Relaxed point defects in GeSe2 (I-42d)

Each is one defect in a periodic cell, named by the atoms that it adds and removes. Nearby atoms may have rearranged, and its site needn't be the most stable one. Unless it was free, the lattice is the bulk crystal's, which may come from another functional.

Sb in place of one Ge atom (Ge15SbSe32, charge -1), relaxed in r2SCAN+rVV10:
48
Lattice="-11.5919 0 0 0 -11.5919 0 -5.7959 -5.7959 9.6313" pbc="T T T"
Ge -5.781 -5.793 0.043
Ge -5.788 -0.032 0.03
Sb -11.591 -11.583 0.596
Se -9.747 -9.569 1.076
Se -7.296 -7.305 1.114
Se -1.836 -2.007 1.11
Se -4.376 -10.168 1.248
Se -1.365 -7.204 1.205
Se -10.223 -4.392 1.235
Se -4.282 -4.289 1.15
Se -7.213 -1.469 1.258
Ge -5.834 -8.676 2.388
Ge -11.338 -8.506 2.379
Ge -11.835 -3.076 2.416
Ge -5.754 -2.933 2.425
Se -12.86 -10.06 3.443
Se -10.288 -13.163 3.516
Se -4.295 -7.237 3.492
Se -7.268 -4.393 3.532
Se -7.192 -10.065 3.737
Se -4.391 -13.132 3.762
Se -10.134 -7.093 3.851
Se -13.04 -4.509 3.872
Ge -2.813 -8.689 4.67
Ge -8.744 -2.942 4.72
Ge -8.665 -8.618 4.905
Ge -14.512 -2.994 4.926
Se -7.301 -13.04 5.853
Se -4.261 -10.127 5.855
Se -13.04 -13.072 6.024
Se -10.138 -10.12 6.014
Se -13.061 -7.306 6.027
Se -7.203 -7.226 6.145
Se -10.099 -4.345 6.075
Se -4.382 -4.396 6.158
Ge -8.72 -11.649 7.143
Ge -14.446 -11.533 7.152
Ge -14.552 -5.912 7.299
Ge -8.624 -5.73 7.319
Se -15.935 -12.97 8.279
Se -7.224 -10.21 8.264
Se -13.018 -16.039 8.384
Se -10.14 -13.033 8.426
Se -13.015 -10.147 8.424
Se -10.123 -7.219 8.418
Se -7.208 -15.913 8.547
Se -15.932 -7.279 8.592
Ge -5.789 -11.585 9.549

Sb in place of one Ge atom (Ge15SbSe32, atomic moments summing to 0.7 μB), relaxed in r2SCAN+rVV10:
48
Lattice="-11.5919 0 0 0 -11.5919 0 -5.7959 -5.7959 9.6313" pbc="T T T"
Ge -5.803 -11.605 0.034
Sb -11.579 -11.588 0.306
Se -9.888 -9.692 1.113
Se -1.717 -1.855 1.138
Se -4.369 -10.163 1.239
Se -7.238 -7.264 1.178
Se -1.415 -7.199 1.201
Se -10.2 -4.391 1.206
Se -4.357 -4.332 1.197
Se -7.24 -1.459 1.237
Ge -5.791 -8.675 2.416
Ge -11.472 -8.541 2.414
Ge -11.733 -3.044 2.42
Ge -5.81 -2.923 2.432
Se -10.279 -13.101 3.531
Se -12.907 -10.11 3.502
Se -4.279 -7.242 3.548
Se -7.309 -4.368 3.567
Se -4.396 -13.102 3.704
Se -7.205 -10.08 3.691
Se -10.117 -7.131 3.746
Se -13.08 -4.464 3.75
Ge -14.412 -8.705 4.718
Ge -8.762 -2.904 4.743
Ge -8.684 -8.644 4.868
Ge -14.52 -2.956 4.875
Se -7.314 -13.032 5.908
Se -4.28 -10.122 5.918
Se -13.055 -13.061 6.009
Se -10.153 -10.127 6
Se -13.02 -7.289 6.007
Se -10.159 -4.316 6.048
Se -7.241 -7.221 6.097
Se -4.367 -4.396 6.089
Ge -14.467 -11.564 7.178
Ge -8.73 -11.615 7.17
Ge -14.493 -5.869 7.226
Ge -8.693 -5.744 7.247
Se -15.945 -13.007 8.326
Se -7.244 -10.18 8.316
Se -13.05 -16.001 8.421
Se -7.261 -15.878 8.436
Se -10.145 -13.041 8.426
Se -13.042 -10.141 8.426
Se -15.907 -7.314 8.444
Se -10.132 -7.212 8.433
Ge -11.591 -11.588 9.624
Ge -5.805 -11.593 9.558

Sb in place of one Ge atom (Ge31SbSe64, charge +1), relaxed in r2SCAN+rVV10:
96
Lattice="0 -11.5919 -9.6313 -11.5919 0 -9.6313 11.5919 0 -9.6313" pbc="T T T"
Se -1.417 -10.108 -25.258
Ge -2.907 -8.69 -24.065
Se -4.34 -10.159 -22.886
Se 1.466 -10.131 -22.876
Se -1.457 -7.247 -22.874
Ge 2.899 -11.588 -21.67
Se -7.247 -10.161 -20.454
Se -1.449 -10.156 -20.47
Se 4.349 -10.148 -20.466
Se -4.344 -7.236 -20.482
Se 1.458 -7.238 -20.471
Se -1.437 -4.363 -20.481
Ge 5.782 -11.589 -19.253
Ge -0.001 -5.809 -19.273
Ge 5.799 -5.795 -19.244
Se -4.35 -10.134 -18.058
Se 1.439 -10.142 -18.058
Se -7.238 -7.239 -18.077
Se -1.443 -7.24 -18.059
Se -4.353 -4.352 -18.081
Se 1.434 -4.341 -18.072
Se 7.23 -10.153 -18.047
Se -10.067 -10.065 -17.951
Se 4.358 -7.245 -18.049
Se -1.524 -1.52 -17.948
Ge -5.797 -8.68 -16.871
Ge -0.003 -8.694 -16.859
Ge 5.797 -8.692 -16.849
Ge 11.589 -8.614 -16.787
Ge 0.005 -2.974 -16.788
Ge 5.797 -2.901 -16.849
Se -7.259 -10.111 -15.668
Se -1.459 -10.125 -15.652
Se 4.341 -10.131 -15.659
Se 7.252 -7.255 -15.654
Se -4.361 -7.235 -15.663
Se -7.231 -4.359 -15.668
Se 4.34 -4.337 -15.655
Se -4.332 -1.483 -15.668
Se 1.431 -7.254 -15.641
Se -10.109 -7.202 -15.62
Se -1.479 -4.389 -15.623
Se 1.417 -1.48 -15.624
Ge -2.915 -8.679 -14.469
Ge 2.902 -8.683 -14.46
Ge -8.671 -2.912 -14.472
Ge -8.679 -8.675 -14.425
Ge -2.908 -2.917 -14.426
Ge 2.911 -2.899 -14.435
Se 1.482 -10.175 -13.272
Se -4.39 -10.105 -13.272
Se -7.198 -1.482 -13.278
Se 4.341 -1.43 -13.255
Se -1.476 -7.256 -13.235
Se 4.338 -7.251 -13.243
Se -7.232 -7.231 -13.233
Se -4.356 -4.358 -13.232
Se -10.11 -4.332 -13.231
Se 1.461 -4.34 -13.241
Se 7.255 -4.337 -13.239
Se -1.464 -1.457 -13.248
Ge 2.98 -11.588 -12.111
Ge -8.679 -5.794 -12.027
Ge -2.909 -5.798 -12.029
Ge 2.9 -5.797 -12.048
Ge 8.693 -5.796 -12.048
Ge -2.898 -0.003 -12.039
Se -1.532 -10.071 -10.941
Se 1.436 -7.228 -10.852
Se -10.062 -1.523 -10.948
Se -4.353 -7.236 -10.823
Se -7.238 -4.354 -10.819
Se -1.458 -4.353 -10.838
Se 4.345 -4.358 -10.847
Se -4.348 -1.444 -10.838
Se 1.448 -1.436 -10.843
Se 7.244 -1.433 -10.828
Ge 5.798 -5.797 -9.652
Ge 0.004 -5.781 -9.642
Ge -5.779 -0.004 -9.62
Ge 0.001 0 -9.632
Se -1.433 -7.246 -8.439
Se -4.353 -4.343 -8.42
Se 1.446 -4.348 -8.431
Se 4.352 -1.456 -8.424
Se -7.229 -1.437 -8.413
Se -1.437 -1.447 -8.423
Ge 0.004 -2.899 -7.228
Ge 5.799 -2.914 -7.241
Se -1.432 -4.339 -6.012
Se -4.343 -1.462 -6.023
Se 1.459 -1.468 -6.019
Ge -2.899 -2.908 -4.829
Se -1.481 -1.413 -3.643
Ge -2.978 -0.005 -2.478
Sb 0.003 -0.001 -0.002

Sb in place of one Ge atom (Ge15SbSe32, charge +1), relaxed in HSE06:
48
Lattice="-11.5919 0 0 0 -11.5919 0 -5.7959 -5.7959 9.6313" pbc="T T T"
Ge -5.797 -11.593 0.011
Se -4.378 -10.151 1.217
Se -7.216 -7.252 1.196
Se -1.423 -7.256 1.18
Se -4.38 -4.352 1.21
Se -10.171 -4.344 1.193
Se -7.219 -1.452 1.205
Se -10.09 -10.072 1.292
Se -1.49 -1.52 1.275
Ge -5.792 -8.685 2.409
Ge -5.802 -2.905 2.411
Ge -11.596 -8.622 2.459
Ge -11.583 -2.958 2.46
Se -10.173 -13.067 3.62
Se -4.353 -13.065 3.608
Se -13.006 -10.107 3.617
Se -7.244 -10.112 3.608
Se -4.333 -7.268 3.606
Se -10.103 -7.229 3.62
Se -13.078 -4.351 3.615
Se -7.255 -4.321 3.616
Ge -8.694 -14.478 4.807
Ge -2.909 -14.481 4.815
Ge -8.688 -8.695 4.819
Ge -2.906 -8.708 4.804
Se -13.068 -13.055 6.022
Se -7.275 -13.04 6.02
Se -4.322 -10.151 6.013
Se -10.118 -10.135 6.016
Se -13.035 -7.296 6.011
Se -7.285 -7.215 6.011
Se -4.307 -4.384 5.998
Se -10.156 -4.311 6.006
Ge -14.484 -11.595 7.22
Ge -8.698 -11.585 7.221
Ge -14.418 -5.789 7.167
Ge -8.765 -5.801 7.17
Se -7.317 -15.876 8.328
Se -13.037 -15.962 8.431
Se -15.935 -13.012 8.424
Se -10.137 -13.006 8.429
Se -13.038 -10.17 8.418
Se -7.239 -10.164 8.415
Se -15.859 -7.289 8.351
Se -10.127 -7.221 8.45
Sb -5.796 -17.374 9.621
Ge -11.595 -11.59 9.629
Ge -5.798 -11.59 9.615

Sb in place of one Ge atom (Ge15SbSe32, atomic moments summing to 0.7 μB), relaxed in HSE06:
48
Lattice="-11.5919 0 0 0 -11.5919 0 -5.7959 -5.7959 9.6313" pbc="T T T"
Ge -5.805 -11.603 0.029
Sb -11.587 -11.585 0.295
Se -9.917 -9.726 1.125
Se -4.384 -10.159 1.232
Se -7.219 -7.263 1.182
Se -1.401 -7.209 1.192
Se -10.214 -4.386 1.203
Se -4.382 -4.342 1.2
Se -1.688 -1.839 1.151
Se -7.227 -1.462 1.227
Ge -5.786 -8.674 2.417
Ge -11.469 -8.538 2.411
Ge -11.73 -3.046 2.425
Ge -5.817 -2.926 2.428
Se -10.275 -13.127 3.538
Se -12.908 -10.071 3.512
Se -4.277 -7.25 3.546
Se -7.307 -4.352 3.576
Se -4.394 -13.118 3.686
Se -7.206 -10.064 3.684
Se -10.124 -7.135 3.743
Se -13.075 -4.454 3.751
Ge -14.426 -8.702 4.725
Ge -8.757 -2.903 4.75
Ge -8.688 -8.641 4.852
Ge -2.926 -2.953 4.859
Se -7.327 -13.03 5.915
Se -4.266 -10.138 5.918
Se -13.074 -13.067 6.007
Se -10.128 -10.125 5.995
Se -13.041 -7.297 6.012
Se -10.14 -4.327 6.037
Se -7.268 -7.223 6.09
Se -4.337 -4.394 6.084
Ge -14.474 -11.576 7.18
Ge -8.72 -11.604 7.175
Ge -14.484 -5.862 7.231
Ge -8.701 -5.752 7.249
Se -15.948 -12.999 8.338
Se -7.241 -10.181 8.326
Se -13.045 -16.003 8.42
Se -7.254 -15.908 8.433
Se -10.142 -13.016 8.423
Se -13.043 -10.164 8.418
Se -15.912 -7.274 8.455
Se -10.127 -7.202 8.45
Ge -11.596 -11.591 9.621
Ge -5.806 -11.591 9.561

Sb in place of one Ge atom (Ge15SbSe32, charge -1), relaxed in HSE06:
48
Lattice="-11.5919 0 0 0 -11.5919 0 -5.7959 -5.7959 9.6313" pbc="T T T"
Ge -5.783 -5.794 0.023
Ge -5.792 -0.029 0.036
Sb -11.594 -11.576 0.606
Se -9.771 -9.552 1.046
Se -7.256 -7.302 1.12
Se -4.318 -4.299 1.149
Se -1.806 -2.03 1.079
Se -4.385 -10.162 1.239
Se -1.357 -7.204 1.204
Se -10.228 -4.397 1.229
Se -7.21 -1.475 1.247
Ge -5.811 -8.674 2.396
Ge -11.344 -8.507 2.369
Ge -11.825 -3.083 2.402
Ge -5.773 -2.935 2.422
Se -12.854 -10.045 3.437
Se -10.296 -13.18 3.51
Se -4.271 -7.256 3.496
Se -7.282 -4.371 3.54
Se -4.385 -13.154 3.741
Se -7.199 -10.041 3.721
Se -10.148 -7.108 3.849
Se -13.026 -4.493 3.874
Ge -14.391 -8.697 4.671
Ge -8.759 -2.937 4.722
Ge -8.672 -8.613 4.896
Ge -14.507 -2.994 4.916
Se -7.326 -13.041 5.857
Se -4.238 -10.138 5.852
Se -13.055 -13.075 6.019
Se -10.122 -10.12 6.006
Se -13.092 -7.297 6.041
Se -10.083 -4.359 6.076
Se -7.22 -7.241 6.151
Se -4.367 -4.38 6.159
Ge -8.714 -11.634 7.145
Ge -14.452 -11.55 7.154
Ge -14.555 -5.891 7.311
Ge -8.622 -5.742 7.324
Se -15.932 -12.967 8.295
Se -7.229 -10.212 8.277
Se -13.021 -16.04 8.399
Se -10.13 -13.017 8.428
Se -13.024 -10.165 8.423
Se -10.115 -7.202 8.443
Se -7.197 -15.951 8.565
Se -15.938 -7.229 8.63
Ge -5.791 -11.586 9.552

As in place of one Se atom (AsGe16Se31, charge -1), relaxed in r2SCAN+rVV10:
48
Lattice="-11.5919 0 0 0 -11.5919 0 -5.7959 -5.7959 9.6313" pbc="T T T"
Ge -5.799 -5.797 0.003
Ge -11.512 -11.514 0.062
Ge -11.617 -5.833 0.054
Se -1.433 -1.476 1.115
As -9.999 -10.105 1.168
Se -4.368 -10.148 1.187
Se -7.239 -7.241 1.213
Se -10.16 -4.36 1.224
Se -4.365 -4.345 1.212
Se -7.25 -1.436 1.196
Se -1.46 -7.207 1.304
Ge -11.535 -8.769 2.348
Ge -5.806 -8.706 2.408
Ge -11.6 -2.859 2.368
Ge -5.805 -2.882 2.401
Se -10.116 -13.014 3.553
Se -4.348 -13.029 3.588
Se -13.04 -10.144 3.608
Se -7.242 -10.13 3.636
Se -10.186 -7.26 3.647
Se -4.36 -7.276 3.614
Se -13.024 -4.288 3.622
Se -7.251 -4.323 3.602
Ge -8.722 -14.478 4.799
Ge -2.903 -14.461 4.813
Ge -8.719 -8.678 4.807
Ge -2.901 -8.73 4.801
Se -7.263 -13.068 6.031
Se -13.073 -13.025 6.043
Se -10.124 -10.173 6.011
Se -4.354 -10.152 6.033
Se -7.273 -7.263 6.039
Se -13.073 -7.248 5.986
Se -10.143 -4.353 5.992
Se -4.342 -4.326 6.006
Ge -8.686 -11.601 7.23
Ge -14.512 -5.81 7.202
Ge -8.695 -5.784 7.232
Ge -14.53 -11.594 7.263
Se -13.004 -15.967 8.354
Se -7.248 -15.963 8.427
Se -10.142 -13.035 8.437
Se -13.035 -10.152 8.425
Se -7.22 -10.179 8.423
Se -15.977 -7.219 8.373
Se -10.151 -7.249 8.416
Se -15.907 -13.066 8.522
Ge -11.598 -5.806 9.605

As in place of one Se atom (AsGe16Se31, charge +1), relaxed in r2SCAN+rVV10:
48
Lattice="-11.5919 0 0 0 -11.5919 0 -5.7959 -5.7959 9.6313" pbc="T T T"
Ge -5.75 -5.753 0.013
Ge -6.007 -11.494 0.202
Se -1.251 -7.386 1.072
Se -4.457 -10.064 1.216
Se -10.149 -4.313 1.186
Se -4.311 -4.298 1.203
Se -1.471 -1.424 1.18
As -9.721 -10.749 1.26
Se -7.212 -7.134 1.279
Se -7.294 -1.545 1.307
Ge -11.266 -8.798 2.173
Ge -11.651 -2.919 2.369
Ge -5.774 -8.56 2.499
Ge -5.753 -2.931 2.473
Se -12.869 -10.108 3.433
Se -10.118 -7.249 3.549
Se -10.262 -13.015 3.613
Se -4.21 -7.182 3.608
Se -13.048 -4.388 3.58
Se -7.295 -4.313 3.637
Se -4.315 -13.05 3.652
Se -7.184 -10.032 3.706
Ge -14.26 -8.628 4.702
Ge -8.706 -14.4 4.805
Ge -14.46 -2.936 4.824
Ge -8.749 -8.65 4.859
Se -4.091 -10.183 5.812
Se -7.258 -12.974 6.006
Se -10.185 -10.148 5.997
Se -10.167 -4.266 5.998
Se -4.412 -4.339 5.969
Se -12.966 -13.23 6.129
Se -12.97 -7.105 6.053
Se -7.385 -7.241 6.161
Ge -14.346 -11.606 7.171
Ge -8.71 -11.547 7.222
Ge -14.704 -5.912 7.161
Ge -8.779 -5.687 7.284
Se -16.145 -7.484 8.113
Se -15.932 -12.96 8.299
Se -12.995 -10.13 8.422
Se -7.259 -10.118 8.435
Se -10.421 -7.017 8.421
Se -7.198 -15.957 8.474
Se -10.11 -13.011 8.458
Se -13.819 -15.972 8.984
Ge -5.745 -5.966 9.5
Ge -5.759 -11.555 9.567

As in place of one Se atom (AsGe16Se31, atomic moments summing to 0.5 μB), relaxed in r2SCAN+rVV10:
48
Lattice="-11.5919 0 0 0 -11.5919 0 -5.7959 -5.7959 9.6313" pbc="T T T"
Ge -5.836 -11.58 0
Ge -5.795 -5.802 0.019
Ge -0.004 -5.783 0.008
As -9.937 -10.238 1.247
Se -4.397 -10.154 1.219
Se -1.403 -7.266 1.201
Se -7.24 -7.244 1.229
Se -4.362 -4.359 1.232
Se -10.141 -4.331 1.193
Se -7.243 -1.475 1.195
Se -1.426 -1.416 1.154
Ge -11.503 -8.725 2.357
Ge -5.811 -8.697 2.44
Ge -11.607 -2.879 2.362
Ge -5.797 -2.899 2.422
Se -13.028 -10.148 3.538
Se -4.334 -13.051 3.608
Se -10.185 -13.027 3.605
Se -7.283 -10.115 3.646
Se -4.345 -7.276 3.637
Se -13.032 -4.322 3.583
Se -7.272 -4.316 3.623
Se -10.188 -7.229 3.668
Ge -8.71 -14.451 4.818
Ge -14.435 -8.717 4.783
Ge -14.477 -2.902 4.812
Ge -8.728 -8.655 4.85
Se -13.026 -13.07 6.032
Se -7.268 -13.018 6.026
Se -4.292 -10.16 5.996
Se -10.159 -10.139 6.034
Se -13.018 -7.231 5.977
Se -4.343 -4.352 5.99
Se -10.142 -4.332 6.019
Se -7.269 -7.254 6.069
Ge -14.468 -11.619 7.218
Ge -8.709 -11.575 7.238
Ge -14.518 -5.849 7.173
Ge -8.686 -5.754 7.241
Se -16.015 -7.285 8.292
Se -7.233 -15.918 8.44
Se -15.966 -13.029 8.411
Se -13.049 -10.173 8.446
Se -7.243 -10.144 8.428
Se -10.171 -7.194 8.412
Se -13.152 -15.969 8.461
Se -10.13 -13.032 8.456
Ge -17.32 -17.368 9.601
